Relaxed structures: F-43m NdPdBi(110) on Fd-3m Si(111)

4 cells of NdPdBi(110) on 10 of Si(111), with [001] along [1-21]; the film is strained by −0.1% and −2.1% in the plane and +1.1% along its normal. The learned potential PET-MAD placed the film on the substrate, for up to three pairs of terminations. DFT then relaxed up to 6 Å on each side of the interface, with the rest of the substrate held and the rest of the film rigid, and the same atoms of each slab alone.

The interface (40 Bi, 10 H, 40 Nd, 40 Pd and 160 Si atoms), relaxed in r2SCAN+rVV10:
290
Lattice="0 6.6516 0 -19.2015 0 0 0 0 64" pbc="T T F"
H -19.19 0.006 7.667
H -15.35 0.006 7.667
H -11.509 0.006 7.667
H -7.669 0.006 7.667
H -3.829 0.006 7.667
H -17.27 3.332 7.667
H -13.429 3.332 7.667
H -9.589 3.332 7.667
H -5.749 3.332 7.667
H -1.909 3.332 7.667
Si -19.193 0.004 9.16
Si -15.352 0.004 9.16
Si -11.512 0.004 9.16
Si -7.672 0.004 9.16
Si -3.832 0.004 9.16
Si -17.273 3.33 9.16
Si -13.432 3.33 9.16
Si -9.592 3.33 9.16
Si -5.752 3.33 9.16
Si -1.911 3.33 9.16
Si -17.274 1.111 9.917
Si -13.433 1.111 9.917
Si -9.593 1.111 9.917
Si -5.753 1.111 9.917
Si -1.913 1.111 9.917
Si -19.194 4.437 9.917
Si -15.354 4.437 9.917
Si -11.513 4.437 9.917
Si -7.673 4.437 9.917
Si -3.833 4.437 9.917
Si -17.272 1.112 12.266
Si -13.432 1.112 12.266
Si -9.591 1.112 12.266
Si -5.751 1.112 12.266
Si -1.911 1.112 12.266
Si -19.192 4.438 12.266
Si -15.352 4.438 12.266
Si -11.512 4.438 12.266
Si -7.671 4.438 12.266
Si -3.831 4.438 12.266
Si -19.192 2.22 13.045
Si -15.352 2.22 13.045
Si -11.511 2.22 13.045
Si -7.671 2.22 13.045
Si -3.831 2.22 13.045
Si -17.272 5.546 13.045
Si -13.431 5.546 13.045
Si -9.591 5.546 13.045
Si -5.751 5.546 13.045
Si -1.911 5.546 13.045
Si -15.361 2.217 15.392
Si -11.521 2.217 15.392
Si -7.681 2.217 15.392
Si -3.84 2.217 15.392
Si 0 2.217 15.392
Si -17.281 5.543 15.392
Si -13.441 5.543 15.392
Si -9.601 5.543 15.392
Si -5.76 5.543 15.392
Si -1.92 5.543 15.392
Si -15.361 0 16.176
Si -11.521 0 16.176
Si -7.681 0 16.176
Si -3.84 0 16.176
Si 0 0 16.176
Si -17.281 3.326 16.176
Si -13.441 3.326 16.176
Si -9.601 3.326 16.176
Si -5.76 3.326 16.176
Si -1.92 3.326 16.176
Si -15.361 0 18.527
Si -11.521 0 18.527
Si -7.681 0 18.527
Si -3.84 0 18.527
Si 0 0 18.527
Si -17.281 3.326 18.527
Si -13.441 3.326 18.527
Si -9.601 3.326 18.527
Si -5.76 3.326 18.527
Si -1.92 3.326 18.527
Si -17.281 1.109 19.311
Si -13.441 1.109 19.311
Si -9.601 1.109 19.311
Si -5.76 1.109 19.311
Si -1.92 1.109 19.311
Si -15.361 4.434 19.311
Si -11.521 4.434 19.311
Si -7.681 4.434 19.311
Si -3.84 4.434 19.311
Si 0 4.434 19.311
Si -17.281 1.109 21.663
Si -13.441 1.109 21.663
Si -9.601 1.109 21.663
Si -5.76 1.109 21.663
Si -1.92 1.109 21.663
Si -15.361 4.434 21.663
Si -11.521 4.434 21.663
Si -7.681 4.434 21.663
Si -3.84 4.434 21.663
Si 0 4.434 21.663
Si -15.361 2.217 22.447
Si -11.521 2.217 22.447
Si -7.681 2.217 22.447
Si -3.84 2.217 22.447
Si 0 2.217 22.447
Si -17.281 5.543 22.447
Si -13.441 5.543 22.447
Si -9.601 5.543 22.447
Si -5.76 5.543 22.447
Si -1.92 5.543 22.447
Si -15.361 2.217 24.799
Si -11.521 2.217 24.799
Si -7.681 2.217 24.799
Si -3.84 2.217 24.799
Si 0 2.217 24.799
Si -17.281 5.543 24.799
Si -13.441 5.543 24.799
Si -9.601 5.543 24.799
Si -5.76 5.543 24.799
Si -1.92 5.543 24.799
Si -15.361 0 25.582
Si -11.521 0 25.582
Si -7.681 0 25.582
Si -3.84 0 25.582
Si 0 0 25.582
Si -17.281 3.326 25.582
Si -13.441 3.326 25.582
Si -9.601 3.326 25.582
Si -5.76 3.326 25.582
Si -1.92 3.326 25.582
Si -11.51 0.015 27.941
Si -3.856 0.013 27.941
Si -17.283 3.285 27.926
Si -13.419 3.321 27.947
Si -1.946 3.321 27.948
Si -15.331 6.598 27.889
Si -0.035 6.598 27.889
Si -7.683 0.047 27.972
Si -9.595 3.379 27.97
Si -5.77 3.378 27.97
Si -17.284 1.011 28.532
Si -13.45 1.091 28.689
Si -1.916 1.09 28.689
Si -9.615 1.166 28.745
Si -5.751 1.165 28.745
Si -15.361 4.394 28.701
Si -0.004 4.394 28.701
Si -11.525 4.47 28.785
Si -7.682 4.499 28.824
Si -3.84 4.469 28.785
Si -17.285 0.81 30.805
Si -13.552 1.082 31.029
Si -1.817 1.082 31.029
Si -9.684 1.275 31.099
Si -5.685 1.274 31.099
Si -19.084 4.376 31.051
Si -15.487 4.376 31.05
Si -11.618 4.46 31.187
Si -3.752 4.46 31.187
Si -7.685 4.511 31.251
Si -19.006 2.089 31.652
Si -15.565 2.09 31.652
Si -13.616 5.547 31.909
Si -1.754 5.547 31.909
Si -9.686 5.711 31.898
Si -5.684 5.711 31.898
Si -11.742 2.22 31.989
Si -7.685 2.243 32.029
Si -3.627 2.22 31.989
Si -17.285 5.424 32.1
Pd -17.285 1.13 33.305
Nd -9.969 3.482 34.126
Nd -5.402 3.482 34.126
Nd -14.944 3.468 34.186
Nd -0.428 3.467 34.186
Bi -14.711 0.16 34.346
Bi -0.659 0.158 34.345
Pd -12.359 1.846 34.31
Pd -3.012 1.845 34.311
Pd -7.686 1.742 34.377
Bi -10.027 0.108 34.463
Bi -5.344 0.107 34.463
Nd -17.287 0.171 36.558
Nd -12.458 0.06 36.75
Nd -2.913 0.06 36.75
Bi -7.686 3.333 36.723
Bi -12.483 3.389 36.675
Bi -2.888 3.388 36.675
Bi -17.287 3.454 36.688
Pd -10.084 4.989 36.704
Pd -5.287 4.988 36.704
Pd -14.885 5.113 36.699
Pd -0.487 5.113 36.699
Nd -7.686 6.646 36.791
Bi -14.886 0.056 39.125
Bi -10.086 0.056 39.125
Bi -5.285 0.056 39.125
Bi -0.485 0.056 39.125
Pd -17.287 1.722 39.125
Pd -12.486 1.722 39.125
Pd -7.686 1.722 39.125
Pd -2.885 1.722 39.125
Nd -14.886 3.391 39.125
Nd -10.086 3.391 39.125
Nd -5.285 3.391 39.125
Nd -0.485 3.391 39.125
Nd -17.287 0.065 41.555
Nd -12.486 0.065 41.555
Nd -7.686 0.065 41.555
Nd -2.885 0.065 41.555
Bi -17.287 3.382 41.555
Bi -12.486 3.382 41.555
Bi -7.686 3.382 41.555
Bi -2.885 3.382 41.555
Pd -14.886 5.048 41.555
Pd -10.086 5.048 41.555
Pd -5.286 5.048 41.555
Pd -0.485 5.048 41.555
Bi -14.886 0.056 43.985
Bi -10.086 0.056 43.985
Bi -5.285 0.056 43.985
Bi -0.485 0.056 43.985
Pd -17.287 1.722 43.985
Pd -12.486 1.722 43.985
Pd -7.686 1.722 43.985
Pd -2.885 1.722 43.985
Nd -14.886 3.391 43.985
Nd -10.086 3.391 43.985
Nd -5.285 3.391 43.985
Nd -0.485 3.391 43.985
Nd -17.287 0.065 46.415
Nd -12.486 0.065 46.415
Nd -7.686 0.065 46.415
Nd -2.885 0.065 46.415
Bi -17.287 3.382 46.415
Bi -12.486 3.382 46.415
Bi -7.686 3.382 46.415
Bi -2.885 3.382 46.415
Pd -14.886 5.048 46.415
Pd -10.086 5.048 46.415
Pd -5.286 5.048 46.415
Pd -0.485 5.048 46.415
Bi -14.886 0.056 48.845
Bi -10.086 0.056 48.845
Bi -5.285 0.056 48.845
Bi -0.485 0.056 48.845
Pd -17.287 1.722 48.845
Pd -12.486 1.722 48.845
Pd -7.686 1.722 48.845
Pd -2.885 1.722 48.845
Nd -14.886 3.391 48.845
Nd -10.086 3.391 48.845
Nd -5.285 3.391 48.845
Nd -0.485 3.391 48.845
Nd -17.287 0.065 51.275
Nd -12.486 0.065 51.275
Nd -7.686 0.065 51.275
Nd -2.885 0.065 51.275
Bi -17.287 3.382 51.275
Bi -12.486 3.382 51.275
Bi -7.686 3.382 51.275
Bi -2.885 3.382 51.275
Pd -14.886 5.048 51.275
Pd -10.086 5.048 51.275
Pd -5.286 5.048 51.275
Pd -0.485 5.048 51.275
Bi -14.888 0.088 53.718
Bi -10.087 0.088 53.718
Bi -5.287 0.088 53.718
Bi -0.487 0.088 53.718
Pd -17.287 1.71 53.746
Pd -12.487 1.71 53.746
Pd -7.687 1.71 53.746
Pd -2.886 1.71 53.746
Nd -14.887 3.402 53.775
Nd -10.086 3.402 53.775
Nd -5.286 3.402 53.775
Nd -0.486 3.402 53.775
Pd -14.882 5.034 55.991
Pd -10.082 5.034 55.991
Pd -5.281 5.034 55.991
Pd -0.481 5.034 55.991
Nd -17.285 0.061 56.187
Nd -12.485 0.061 56.187
Nd -7.684 0.061 56.187
Nd -2.884 0.061 56.187
Bi -17.285 3.362 56.267
Bi -12.484 3.362 56.267
Bi -7.684 3.362 56.267
Bi -2.884 3.362 56.267

The strained slab of F-43m NdPdBi(110) alone (40 Bi, 40 Nd and 40 Pd atoms), relaxed in r2SCAN+rVV10:
120
Lattice="0 6.6516 0 -19.2015 0 0 0 0 35.84" pbc="T T F"
Bi -14.886 0.025 6.871
Bi -10.086 0.025 6.871
Bi -5.285 0.025 6.871
Bi -0.485 0.025 6.871
Nd -14.886 3.375 7.075
Nd -10.086 3.375 7.075
Nd -5.285 3.375 7.075
Nd -0.485 3.375 7.074
Pd -17.286 1.711 7.188
Pd -12.486 1.711 7.188
Pd -7.686 1.712 7.188
Pd -2.885 1.711 7.188
Nd -17.286 0.084 9.405
Nd -12.486 0.084 9.405
Nd -7.686 0.084 9.405
Nd -2.885 0.084 9.405
Bi -17.286 3.422 9.437
Bi -12.486 3.422 9.437
Bi -7.686 3.422 9.437
Bi -2.885 3.422 9.437
Pd -14.886 5.02 9.418
Pd -10.086 5.02 9.418
Pd -5.285 5.02 9.418
Pd -0.485 5.02 9.418
Bi -14.886 0.064 11.85
Bi -10.086 0.064 11.85
Bi -5.285 0.064 11.85
Bi -0.485 0.064 11.85
Pd -17.286 1.73 11.85
Pd -12.486 1.73 11.85
Pd -7.686 1.73 11.85
Pd -2.885 1.73 11.85
Nd -14.886 3.398 11.85
Nd -10.086 3.398 11.85
Nd -5.285 3.398 11.85
Nd -0.485 3.398 11.85
Nd -17.286 0.073 14.28
Nd -12.486 0.073 14.28
Nd -7.686 0.073 14.28
Nd -2.885 0.073 14.28
Bi -17.286 3.39 14.28
Bi -12.486 3.39 14.28
Bi -7.686 3.39 14.28
Bi -2.885 3.39 14.28
Pd -14.886 5.055 14.28
Pd -10.086 5.055 14.28
Pd -5.285 5.055 14.28
Pd -0.485 5.055 14.28
Bi -14.886 0.064 16.71
Bi -10.086 0.064 16.71
Bi -5.285 0.064 16.71
Bi -0.485 0.064 16.71
Pd -17.286 1.73 16.71
Pd -12.486 1.73 16.71
Pd -7.686 1.73 16.71
Pd -2.885 1.73 16.71
Nd -14.886 3.398 16.71
Nd -10.086 3.398 16.71
Nd -5.285 3.398 16.71
Nd -0.485 3.398 16.71
Nd -17.286 0.073 19.14
Nd -12.486 0.073 19.14
Nd -7.686 0.073 19.14
Nd -2.885 0.073 19.14
Bi -17.286 3.39 19.14
Bi -12.486 3.39 19.14
Bi -7.686 3.39 19.14
Bi -2.885 3.39 19.14
Pd -14.886 5.055 19.14
Pd -10.086 5.055 19.14
Pd -5.285 5.055 19.14
Pd -0.485 5.055 19.14
Bi -14.886 0.064 21.57
Bi -10.086 0.064 21.57
Bi -5.285 0.064 21.57
Bi -0.485 0.064 21.57
Pd -17.286 1.73 21.57
Pd -12.486 1.73 21.57
Pd -7.686 1.73 21.57
Pd -2.885 1.73 21.57
Nd -14.886 3.398 21.57
Nd -10.086 3.398 21.57
Nd -5.285 3.398 21.57
Nd -0.485 3.398 21.57
Nd -17.286 0.073 24
Nd -12.486 0.073 24
Nd -7.686 0.073 24
Nd -2.885 0.073 24
Bi -17.286 3.39 24
Bi -12.486 3.39 24
Bi -7.686 3.39 24
Bi -2.885 3.39 24
Pd -14.886 5.055 24
Pd -10.086 5.055 24
Pd -5.285 5.055 24
Pd -0.485 5.055 24
Bi -14.888 0.096 26.443
Bi -10.087 0.096 26.443
Bi -5.287 0.096 26.443
Bi -0.486 0.096 26.443
Pd -17.287 1.718 26.471
Pd -12.487 1.718 26.471
Pd -7.686 1.718 26.471
Pd -2.886 1.718 26.471
Nd -14.887 3.409 26.5
Nd -10.086 3.409 26.5
Nd -5.286 3.409 26.5
Nd -0.485 3.409 26.5
Pd -14.882 5.042 28.716
Pd -10.081 5.042 28.716
Pd -5.281 5.042 28.716
Pd -0.481 5.042 28.716
Nd -17.285 0.069 28.912
Nd -12.484 0.069 28.912
Nd -7.684 0.069 28.912
Nd -2.884 0.069 28.912
Bi -17.285 3.37 28.992
Bi -12.484 3.37 28.992
Bi -7.684 3.37 28.992
Bi -2.883 3.37 28.992
